Relaxed structures: Fm-3m ZrN(100) on P63/mmc CuS(0001)

6 cells of ZrN(100) on 5 of CuS(0001), with [01-1] along [1-100]; the film is strained by +0.4% and −3.4% in the plane and +0.7% along its normal. The learned potential PET-MAD placed the film on the substrate, for up to three pairs of terminations. DFT then relaxed up to 6 Å on each side of the interface, with the rest of the substrate held and the rest of the film rigid, and the same atoms of each slab alone.

The interface (30 Cu, 36 N, 30 S and 36 Zr atoms), relaxed in r2SCAN+rVV10:
132
Lattice="0 6.5038 0 -9.3874 -3.2519 0 0 0 40.96" pbc="T T F"
Cu -5.658 -1.096 6.628
Cu -7.535 2.156 6.628
Cu -3.78 2.156 6.628
Cu -0.025 2.156 6.628
Cu -1.903 5.407 6.628
S -7.534 -0.014 6.826
S -3.779 -0.013 6.826
S -5.656 3.238 6.826
S -1.901 3.238 6.826
S -0.024 6.49 6.826
S -7.533 0.001 9.013
S -3.778 0.001 9.013
S -0.023 0.001 9.013
S -5.656 3.253 9.013
S -1.901 3.253 9.013
Cu -7.534 -2.167 9.7
Cu -5.657 1.084 9.7
Cu -1.902 1.084 9.7
Cu -3.779 4.336 9.7
Cu -0.024 4.336 9.7
S -7.51 -2.168 12.008
Cu -5.632 -1.084 12.008
S -5.632 1.084 12.008
S -1.877 1.084 12.008
Cu -7.51 2.168 12.008
Cu -3.755 2.168 12.008
Cu 0 2.168 12.008
S -3.755 4.336 12.008
S 0 4.336 12.008
Cu -1.877 5.42 12.008
Cu -7.51 -2.168 14.331
Cu -5.632 1.084 14.331
Cu -1.877 1.084 14.331
Cu -3.755 4.336 14.331
Cu 0 4.336 14.331
S -7.51 0 15.026
S -3.755 0 15.026
S 0 0 15.026
S -5.632 3.252 15.026
S -1.877 3.252 15.026
S -7.5 0.032 17.137
S -3.755 0.021 17.13
S -0.009 0.032 17.136
S -5.64 3.269 17.128
S -1.869 3.27 17.127
Cu -5.631 -1.072 17.812
Cu -9.373 -1.043 17.822
Cu -7.525 2.209 17.825
Cu -3.755 2.203 17.752
Cu -1.879 5.432 17.811
Cu -3.739 4.233 19.788
Cu -7.461 -2.245 19.877
Cu -0.016 4.258 19.878
S -3.739 2.073 20.029
S -5.585 -1.122 20.148
S -7.477 2.075 20.141
S -0.002 2.072 20.138
S -1.893 5.381 20.148
Cu -5.57 1.014 20.701
Cu -1.91 1.013 20.702
Zr -3.733 -0.994 22.429
Zr -6.846 -0.96 22.606
Zr -3.734 2.322 22.621
Zr -0.621 5.542 22.602
Zr -6.909 2.333 22.694
Zr -0.56 2.333 22.692
N -5.292 0.687 22.798
N -2.178 0.687 22.799
N -5.291 3.909 22.834
N -2.175 3.908 22.833
N -8.433 -2.574 22.856
N -8.423 0.676 22.854
N -6.859 -0.945 24.916
N -3.734 -0.944 24.893
N -3.734 2.306 24.95
N -0.609 5.557 24.915
Zr -5.287 0.675 25.043
Zr -2.178 0.675 25.043
N -6.858 2.308 24.961
N -0.61 2.309 24.96
Zr -8.429 -2.57 25.067
Zr -8.426 0.681 25.067
Zr -5.288 3.943 25.051
Zr -2.182 3.943 25.05
N -8.428 -2.573 27.336
Zr -6.863 -0.947 27.336
Zr -3.734 -0.947 27.336
N -8.428 0.679 27.336
N -5.298 0.679 27.336
N -2.169 0.679 27.336
Zr -6.863 2.305 27.336
Zr -3.734 2.305 27.336
Zr -0.605 2.305 27.336
N -5.298 3.931 27.336
N -2.169 3.931 27.336
Zr -0.605 5.556 27.336
Zr -8.428 -2.573 29.641
N -6.863 -0.947 29.641
N -3.734 -0.947 29.641
Zr -8.428 0.679 29.641
Zr -5.298 0.679 29.641
Zr -2.169 0.679 29.641
N -6.863 2.305 29.641
N -3.734 2.305 29.641
N -0.605 2.305 29.641
Zr -5.298 3.931 29.641
Zr -2.169 3.931 29.641
N -0.605 5.556 29.641
Zr -6.863 -0.948 31.928
Zr -3.734 -0.948 31.928
Zr -6.863 2.304 31.928
Zr -3.734 2.304 31.928
Zr -0.605 2.304 31.928
Zr -0.605 5.555 31.928
N -8.425 -2.574 31.961
N -8.425 0.678 31.961
N -5.296 0.678 31.961
N -2.167 0.678 31.961
N -5.296 3.93 31.961
N -2.167 3.93 31.961
Zr -8.426 -2.572 34.126
Zr -8.426 0.679 34.126
Zr -5.297 0.679 34.126
Zr -2.167 0.679 34.126
Zr -5.297 3.931 34.126
Zr -2.167 3.931 34.126
N -6.859 -0.946 34.338
N -3.73 -0.946 34.338
N -6.859 2.306 34.338
N -3.73 2.306 34.338
N -0.601 2.306 34.338
N -0.601 5.558 34.338

The strained slab of Fm-3m ZrN(100) alone (36 N and 36 Zr atoms), relaxed in r2SCAN+rVV10:
72
Lattice="0 6.5038 0 -9.3874 -3.2519 0 0 0 25.6" pbc="T T F"
N -8.425 -2.574 6.987
N -8.425 0.678 6.988
N -5.295 0.678 6.988
N -2.166 0.678 6.988
N -5.295 3.93 6.987
N -2.166 3.93 6.988
Zr -6.86 -0.948 7.162
Zr -3.731 -0.948 7.162
Zr -6.86 2.304 7.162
Zr -3.731 2.304 7.162
Zr -0.602 2.304 7.162
Zr -0.602 5.556 7.162
N -6.861 -0.948 9.336
N -3.731 -0.948 9.336
N -6.86 2.304 9.336
N -3.731 2.304 9.336
N -0.602 2.304 9.336
N -0.602 5.556 9.336
Zr -8.425 -2.574 9.37
Zr -8.425 0.678 9.37
Zr -5.296 0.678 9.37
Zr -2.167 0.678 9.37
Zr -5.296 3.93 9.37
Zr -2.167 3.93 9.37
N -8.425 -2.574 11.647
Zr -6.861 -0.948 11.647
Zr -3.731 -0.948 11.647
N -8.425 0.678 11.647
N -5.296 0.678 11.647
N -2.167 0.678 11.647
Zr -6.861 2.304 11.647
Zr -3.731 2.304 11.647
Zr -0.602 2.304 11.647
N -5.296 3.93 11.647
N -2.167 3.93 11.647
Zr -0.602 5.556 11.647
Zr -8.425 -2.574 13.952
N -6.861 -0.948 13.952
N -3.731 -0.948 13.952
Zr -8.425 0.678 13.952
Zr -5.296 0.678 13.952
Zr -2.167 0.678 13.952
N -6.861 2.304 13.952
N -3.731 2.304 13.952
N -0.602 2.304 13.952
Zr -5.296 3.93 13.952
Zr -2.167 3.93 13.952
N -0.602 5.556 13.952
Zr -6.861 -0.949 16.239
Zr -3.732 -0.949 16.239
Zr -6.861 2.303 16.239
Zr -3.732 2.303 16.239
Zr -0.603 2.303 16.239
Zr -0.603 5.554 16.239
N -8.423 -2.575 16.272
N -8.423 0.677 16.272
N -5.294 0.677 16.272
N -2.165 0.677 16.272
N -5.294 3.929 16.272
N -2.165 3.929 16.272
Zr -8.423 -2.573 18.437
Zr -8.423 0.678 18.437
Zr -5.294 0.678 18.437
Zr -2.165 0.678 18.437
Zr -5.294 3.93 18.437
Zr -2.165 3.93 18.437
N -6.856 -0.947 18.649
N -3.727 -0.947 18.649
N -6.856 2.305 18.649
N -3.727 2.305 18.649
N -0.598 2.305 18.649
N -0.598 5.557 18.649

The interface (30 Cu, 36 N, 30 S and 36 Zr atoms), relaxed in r2SCAN+rVV10:
132
Lattice="0 6.5038 0 -9.3874 -3.2519 0 0 0 40.96" pbc="T T F"
Cu -5.638 -1.089 6.648
Cu -7.516 2.163 6.648
Cu -3.761 2.163 6.648
Cu -0.006 2.163 6.648
Cu -1.883 5.415 6.648
S -7.516 -2.173 6.662
S -5.638 1.079 6.662
S -1.883 1.079 6.662
S -3.761 4.331 6.662
S -0.006 4.331 6.662
Cu -7.507 -2.171 8.938
Cu -9.384 1.081 8.938
Cu -5.629 1.081 8.938
Cu -1.874 1.081 8.938
Cu -3.752 4.333 8.938
S -7.508 -0.004 9.679
S -3.753 -0.004 9.679
S -9.386 3.248 9.679
S -5.631 3.248 9.679
S -1.876 3.248 9.679
S -7.51 0 11.776
S -3.755 0 11.776
S 0 0 11.776
S -5.632 3.252 11.776
S -1.877 3.252 11.776
Cu -5.632 -1.084 12.471
Cu -7.51 2.168 12.471
Cu -3.755 2.168 12.471
Cu 0 2.168 12.471
Cu -1.877 5.42 12.471
Cu -7.51 -2.168 14.794
S -5.632 -1.084 14.794
Cu -5.632 1.084 14.794
Cu -1.877 1.084 14.794
S -7.51 2.168 14.794
S -3.755 2.168 14.794
S 0 2.168 14.794
Cu -3.755 4.336 14.794
Cu 0 4.336 14.794
S -1.877 5.42 14.794
Cu -3.756 1.799 17.035
Cu -5.683 -1.408 17.066
Cu -7.487 1.821 17.052
Cu -0.027 1.822 17.051
Cu -1.83 5.096 17.065
S -3.759 -0.374 17.749
S -5.614 2.9 17.723
S -1.906 2.901 17.726
S -7.567 -0.336 17.785
S -9.34 2.916 17.781
S -3.765 -0.063 19.92
S -5.597 3.276 19.93
S -1.939 3.278 19.933
S -7.605 0.003 19.974
S -9.313 3.257 19.968
Cu -5.656 1.06 20.08
Cu -1.874 1.062 20.084
Cu -7.404 -2.14 20.67
Cu -3.77 4.333 20.733
Cu -0.126 4.365 20.659
N -6.919 -2.115 22.72
Zr -8.475 -0.494 22.748
Zr -5.353 -0.454 22.688
Zr -2.219 -0.454 22.688
N -3.785 1.157 22.745
Zr -5.358 2.73 22.676
Zr -2.212 2.731 22.681
Zr -8.483 2.758 22.748
N -3.786 4.386 22.749
N -0.651 4.392 22.716
N -6.915 1.152 22.78
N -0.656 1.151 22.779
N -8.479 -0.486 24.944
N -5.348 -0.487 24.897
N -2.224 -0.486 24.897
N -8.48 2.767 24.943
N -5.348 2.769 24.915
N -2.223 2.768 24.916
Zr -6.909 -2.116 25.039
Zr -6.91 1.141 25.041
Zr -3.786 1.141 25.024
Zr -0.662 1.138 25.041
Zr -3.785 4.389 25.028
Zr -0.662 4.389 25.04
N -6.915 -2.111 27.298
Zr -8.48 -0.485 27.298
Zr -5.351 -0.485 27.298
Zr -2.221 -0.485 27.298
N -6.915 1.141 27.298
N -3.786 1.141 27.298
N -0.657 1.141 27.298
Zr -8.48 2.767 27.298
Zr -5.351 2.767 27.298
Zr -2.221 2.767 27.298
N -3.786 4.393 27.298
N -0.657 4.393 27.298
Zr -6.915 -2.111 29.603
N -8.48 -0.485 29.603
N -5.351 -0.485 29.603
N -2.221 -0.485 29.603
Zr -6.915 1.141 29.603
Zr -3.786 1.141 29.603
Zr -0.657 1.141 29.603
N -8.48 2.767 29.603
N -5.351 2.767 29.603
N -2.221 2.767 29.603
Zr -3.786 4.393 29.603
Zr -0.657 4.393 29.603
N -6.913 -2.112 31.923
Zr -8.48 -0.486 31.89
Zr -5.351 -0.486 31.89
Zr -2.221 -0.486 31.89
N -6.913 1.14 31.923
N -3.784 1.14 31.923
N -0.655 1.14 31.923
Zr -8.48 2.766 31.89
Zr -5.351 2.766 31.89
Zr -2.221 2.766 31.89
N -3.784 4.392 31.923
N -0.655 4.392 31.923
Zr -6.913 -2.11 34.088
Zr -6.913 1.141 34.088
Zr -3.784 1.141 34.088
Zr -0.655 1.141 34.088
Zr -3.784 4.393 34.088
Zr -0.655 4.393 34.088
N -8.475 -0.484 34.3
N -5.346 -0.484 34.3
N -2.217 -0.484 34.3
N -8.475 2.768 34.3
N -5.346 2.768 34.3
N -2.217 2.768 34.3
